Relaxed structures: P2/c YTaO4(001) on Fm-3m CaF2(110)

3 cells of YTaO4(001) on 4 of CaF2(110), with [010] along [001]; the film is strained by +0.2% and −0.1% in the plane and +0.0% along its normal. The learned potential PET-MAD placed the film on the substrate, for up to three pairs of terminations. DFT then relaxed up to 6 Å on each side of the interface, with the rest of the substrate held and the rest of the film rigid, and the same atoms of each slab alone.

The interface (40 Ca, 80 F, 84 O, 21 Ta and 21 Y atoms), relaxed in r2SCAN+rVV10:
246
Lattice="0 5.4269 0 -15.3495 0 0 0 0 50.4" pbc="T T F"
F -15.347 1.426 6.673
F -11.509 1.426 6.673
F -7.672 1.426 6.673
F -3.835 1.426 6.673
F -15.346 4 6.681
F -11.509 4 6.681
F -7.671 4 6.681
F -3.834 4 6.681
Ca -13.428 2.713 6.861
Ca -9.591 2.713 6.861
Ca -5.753 2.713 6.861
Ca -1.916 2.713 6.861
Ca -11.511 0 8.532
Ca -7.673 0 8.532
Ca -3.836 0 8.532
Ca 0.001 0 8.532
F -13.429 1.349 8.635
F -9.591 1.349 8.635
F -5.754 1.349 8.635
F -1.917 1.349 8.635
F -13.428 4.078 8.637
F -9.591 4.078 8.637
F -5.754 4.078 8.637
F -1.916 4.078 8.637
F -11.511 1.355 10.518
F -7.673 1.355 10.518
F -3.836 1.355 10.518
F 0.001 1.355 10.518
F -11.511 4.071 10.52
F -7.674 4.071 10.52
F -3.836 4.071 10.52
F 0.001 4.071 10.52
Ca -13.43 2.713 10.554
Ca -9.593 2.713 10.554
Ca -5.755 2.713 10.554
Ca -1.918 2.713 10.554
Ca -11.512 0 12.448
Ca -7.675 0 12.448
Ca -3.837 0 12.448
Ca 0 0 12.448
F -13.431 1.357 12.448
F -9.593 1.357 12.448
F -5.756 1.357 12.448
F -1.919 1.357 12.448
F -13.431 4.07 12.448
F -9.593 4.07 12.448
F -5.756 4.07 12.448
F -1.919 4.07 12.448
F -11.512 1.357 14.367
F -7.675 1.357 14.367
F -3.837 1.357 14.367
F 0 1.357 14.367
Ca -13.431 2.713 14.367
Ca -9.593 2.713 14.367
Ca -5.756 2.713 14.367
Ca -1.919 2.713 14.367
F -11.512 4.07 14.367
F -7.675 4.07 14.367
F -3.837 4.07 14.367
F 0 4.07 14.367
Ca -11.512 0 16.286
Ca -7.675 0 16.286
Ca -3.837 0 16.286
Ca 0 0 16.286
F -13.431 1.357 16.286
F -9.593 1.357 16.286
F -5.756 1.357 16.286
F -1.919 1.357 16.286
F -13.431 4.07 16.286
F -9.593 4.07 16.286
F -5.756 4.07 16.286
F -1.919 4.07 16.286
F -11.512 1.357 18.205
F -7.675 1.357 18.205
F -3.837 1.357 18.205
F 0 1.357 18.205
Ca -13.431 2.713 18.205
Ca -9.593 2.713 18.205
Ca -5.756 2.713 18.205
Ca -1.919 2.713 18.205
F -11.512 4.07 18.205
F -7.675 4.07 18.205
F -3.837 4.07 18.205
F 0 4.07 18.205
Ca -7.687 0.014 20.133
Ca -3.865 0.021 20.072
F -9.573 1.362 20.082
F -1.963 1.357 20.082
F -13.437 4.048 20.101
F -9.615 4.073 20.128
F -5.777 4.111 20.075
F -1.876 4.103 20.07
Ca -15.313 5.385 20.144
F -13.413 1.333 20.227
F -5.759 1.407 20.174
Ca -11.515 5.364 20.19
F -3.808 4.064 21.826
Ca -1.946 2.751 21.904
F -7.688 4.022 21.938
Ca -9.541 2.686 21.989
Ca -5.797 2.836 22.039
F -11.615 3.686 21.999
F -15.279 3.869 22.01
F -0.334 1.196 22.152
F -7.679 1.308 22.167
F -3.862 1.451 22.164
Ca -13.507 2.457 22.204
F -11.018 0.984 22.268
F -13.445 0.408 23.077
F -5.632 4.631 23.432
F -2.022 4.082 23.656
Ca -3.658 0.043 23.83
F -9.499 4.036 23.809
Ca -11.631 4.898 23.939
Ca -0.051 5.157 23.932
Ca -7.635 5.326 24.061
F -13.424 3.362 24.414
F -1.899 1.341 24.732
F -6.83 1.945 24.734
F -11.536 1.174 25.427
O -9.002 0.808 25.727
O -14.52 0.817 25.794
O -4.323 0.932 25.8
O -11.21 4.047 26.045
O -0.913 4.017 25.976
O -6.42 4.349 25.98
Y -12.751 2.428 26.727
Y -2.43 2.352 26.737
Y -7.62 2.44 26.761
Ta -10.141 5.317 26.881
Ta -5.146 5.214 26.987
Ta -15.301 5.163 27.051
O -3.725 4.023 27.429
O -8.887 4.107 27.613
O -13.916 4.069 27.675
O -1.321 0.777 27.997
O -6.418 0.858 28.04
O -11.471 0.753 28.065
O -9.057 1.304 28.309
O -3.959 1.208 28.361
O -14.191 1.263 28.368
O -11.543 3.324 28.643
O -1.224 3.396 28.576
O -6.278 3.463 28.554
Ta -10.389 2.124 29.467
Ta -5.261 2.128 29.458
Ta -0.125 2.141 29.492
Y -12.897 5.029 29.489
Y -7.854 5.034 29.47
Y -2.711 5.009 29.467
O -4.055 3.324 30.244
O -14.334 3.348 30.31
O -9.194 3.325 30.274
O -11.702 1.371 30.737
O -6.588 1.395 30.701
O -1.481 1.372 30.694
O -14.449 0.735 30.898
O -9.325 0.713 30.882
O -4.215 0.724 30.893
O -11.837 4.189 31.307
O -6.721 4.189 31.307
O -1.604 4.189 31.307
Y -13.229 2.484 32.111
Y -8.112 2.484 32.111
Y -2.996 2.484 32.111
Ta -10.669 5.407 32.111
Ta -5.553 5.407 32.111
Ta -0.436 5.407 32.111
O -14.618 4.189 32.914
O -9.501 4.189 32.914
O -4.385 4.189 32.914
O -11.997 0.699 33.389
O -6.88 0.699 33.389
O -1.764 0.699 33.389
O -14.759 1.377 33.466
O -9.642 1.377 33.466
O -4.526 1.377 33.466
O -12.138 3.317 33.935
O -7.021 3.317 33.935
O -1.905 3.317 33.935
Ta -10.973 2.097 34.74
Ta -5.856 2.097 34.74
Ta -0.74 2.097 34.74
Y -13.53 5.02 34.743
Y -8.414 5.02 34.743
Y -3.297 5.02 34.743
O -14.92 3.314 35.544
O -9.803 3.314 35.544
O -4.687 3.314 35.544
O -12.299 1.376 36.017
O -7.183 1.376 36.017
O -2.066 1.376 36.017
O -15.062 0.701 36.096
O -9.945 0.701 36.096
O -4.829 0.701 36.096
O -12.44 4.189 36.567
O -7.323 4.189 36.567
O -2.207 4.189 36.567
Y -13.831 2.484 37.371
Y -8.715 2.484 37.371
Y -3.598 2.484 37.371
Ta -11.272 5.407 37.371
Ta -6.155 5.407 37.371
Ta -1.039 5.407 37.371
O -15.22 4.189 38.175
O -10.104 4.189 38.175
O -4.987 4.189 38.175
O -12.611 0.74 38.578
O -7.495 0.74 38.578
O -2.378 0.74 38.578
O -10.234 1.354 38.791
O -5.118 1.354 38.791
O -0.001 1.354 38.791
O -12.729 3.364 39.195
O -7.612 3.364 39.195
O -2.496 3.364 39.195
Ta -11.583 2.143 40.002
Ta -6.466 2.143 40.002
Ta -1.35 2.143 40.002
Y -14.125 5.042 40.02
Y -9.009 5.042 40.02
Y -3.892 5.042 40.02
O -10.405 3.35 40.841
O -5.288 3.35 40.841
O -0.172 3.35 40.841
O -12.916 1.31 41.098
O -7.8 1.31 41.098
O -2.683 1.31 41.098
O -10.454 0.79 41.569
O -5.337 0.79 41.569
O -0.221 0.79 41.569
O -13.094 4.12 41.903
O -7.977 4.12 41.903
O -2.861 4.12 41.903
Y -14.306 2.456 42.616
Y -9.19 2.456 42.616
Y -4.073 2.456 42.616
Ta -11.776 5.255 42.657
Ta -6.659 5.255 42.657
Ta -1.543 5.255 42.657
O -10.671 4.068 43.531
O -5.554 4.068 43.531
O -0.438 4.068 43.531
O -12.684 1.035 43.705
O -7.568 1.035 43.705
O -2.452 1.035 43.705

The strained slab of P2/c YTaO4(001) alone (84 O, 21 Ta and 21 Y atoms), relaxed in r2SCAN+rVV10:
126
Lattice="0 5.4269 0 -15.3495 0 0 0 0 32" pbc="T T F"
O -14.384 1.041 7.045
O -9.268 1.041 7.045
O -4.152 1.041 7.045
O -11.267 4.089 7.228
O -6.151 4.088 7.227
O -1.034 4.089 7.227
Y -12.74 2.465 8.116
Y -7.624 2.464 8.116
Y -2.508 2.464 8.116
Ta -15.271 5.266 8.107
Ta -10.155 5.266 8.107
Ta -5.039 5.266 8.106
O -13.95 4.116 8.839
O -8.834 4.116 8.839
O -3.717 4.117 8.838
O -11.487 0.8 9.194
O -6.37 0.799 9.194
O -1.254 0.8 9.194
O -14.142 1.298 9.639
O -9.025 1.298 9.639
O -3.909 1.298 9.639
O -11.52 3.36 9.895
O -6.403 3.36 9.895
O -1.287 3.36 9.895
Ta -10.361 2.132 10.74
Ta -5.245 2.132 10.74
Ta -0.129 2.132 10.74
Y -12.93 5.042 10.726
Y -7.813 5.042 10.726
Y -2.697 5.042 10.725
O -14.328 3.358 11.541
O -9.211 3.358 11.541
O -4.095 3.358 11.541
O -11.713 1.359 11.953
O -6.596 1.359 11.953
O -1.48 1.359 11.953
O -14.447 0.739 12.158
O -9.33 0.738 12.158
O -4.214 0.739 12.158
O -11.841 4.189 12.565
O -6.724 4.189 12.565
O -1.608 4.189 12.565
Y -13.232 2.484 13.369
Y -8.116 2.484 13.369
Y -2.999 2.484 13.369
Ta -10.673 5.407 13.369
Ta -5.556 5.407 13.369
Ta -0.44 5.407 13.369
O -14.621 4.189 14.173
O -9.504 4.189 14.173
O -4.388 4.189 14.173
O -12 0.699 14.647
O -6.883 0.699 14.647
O -1.767 0.699 14.647
O -14.762 1.377 14.725
O -9.645 1.377 14.725
O -4.529 1.377 14.725
O -12.141 3.317 15.194
O -7.024 3.317 15.194
O -1.908 3.317 15.194
Ta -10.976 2.097 15.998
Ta -5.86 2.097 15.998
Ta -0.743 2.097 15.998
Y -13.533 5.02 16.001
Y -8.417 5.02 16.001
Y -3.3 5.02 16.001
O -14.923 3.314 16.802
O -9.806 3.314 16.802
O -4.69 3.314 16.802
O -12.303 1.376 17.275
O -7.186 1.376 17.275
O -2.07 1.376 17.275
O -15.065 0.701 17.355
O -9.948 0.701 17.355
O -4.832 0.701 17.355
O -12.443 4.189 17.826
O -7.326 4.189 17.826
O -2.21 4.189 17.826
Y -13.835 2.484 18.63
Y -8.718 2.484 18.63
Y -3.602 2.484 18.63
Ta -11.275 5.407 18.63
Ta -6.159 5.407 18.63
Ta -1.042 5.407 18.63
O -15.223 4.189 19.433
O -10.107 4.189 19.433
O -4.99 4.189 19.433
O -12.614 0.74 19.837
O -7.498 0.74 19.837
O -2.381 0.74 19.837
O -10.238 1.355 20.05
O -5.121 1.355 20.05
O -0.004 1.355 20.05
O -12.732 3.364 20.453
O -7.615 3.364 20.453
O -2.499 3.364 20.453
Ta -11.586 2.143 21.26
Ta -6.47 2.143 21.26
Ta -1.353 2.143 21.26
Y -14.129 5.042 21.278
Y -9.012 5.042 21.278
Y -3.896 5.042 21.278
O -10.408 3.35 22.099
O -5.292 3.35 22.099
O -0.175 3.35 22.099
O -12.919 1.31 22.357
O -7.803 1.31 22.357
O -2.687 1.31 22.357
O -10.457 0.79 22.828
O -5.34 0.79 22.828
O -0.224 0.79 22.828
O -13.097 4.12 23.161
O -7.981 4.12 23.161
O -2.864 4.12 23.161
Y -14.31 2.457 23.875
Y -9.193 2.457 23.875
Y -4.077 2.457 23.875
Ta -11.779 5.255 23.916
Ta -6.663 5.255 23.916
Ta -1.546 5.255 23.916
O -10.674 4.068 24.79
O -5.557 4.068 24.79
O -0.441 4.068 24.79
O -12.688 1.035 24.963
O -7.571 1.035 24.963
O -2.455 1.035 24.963
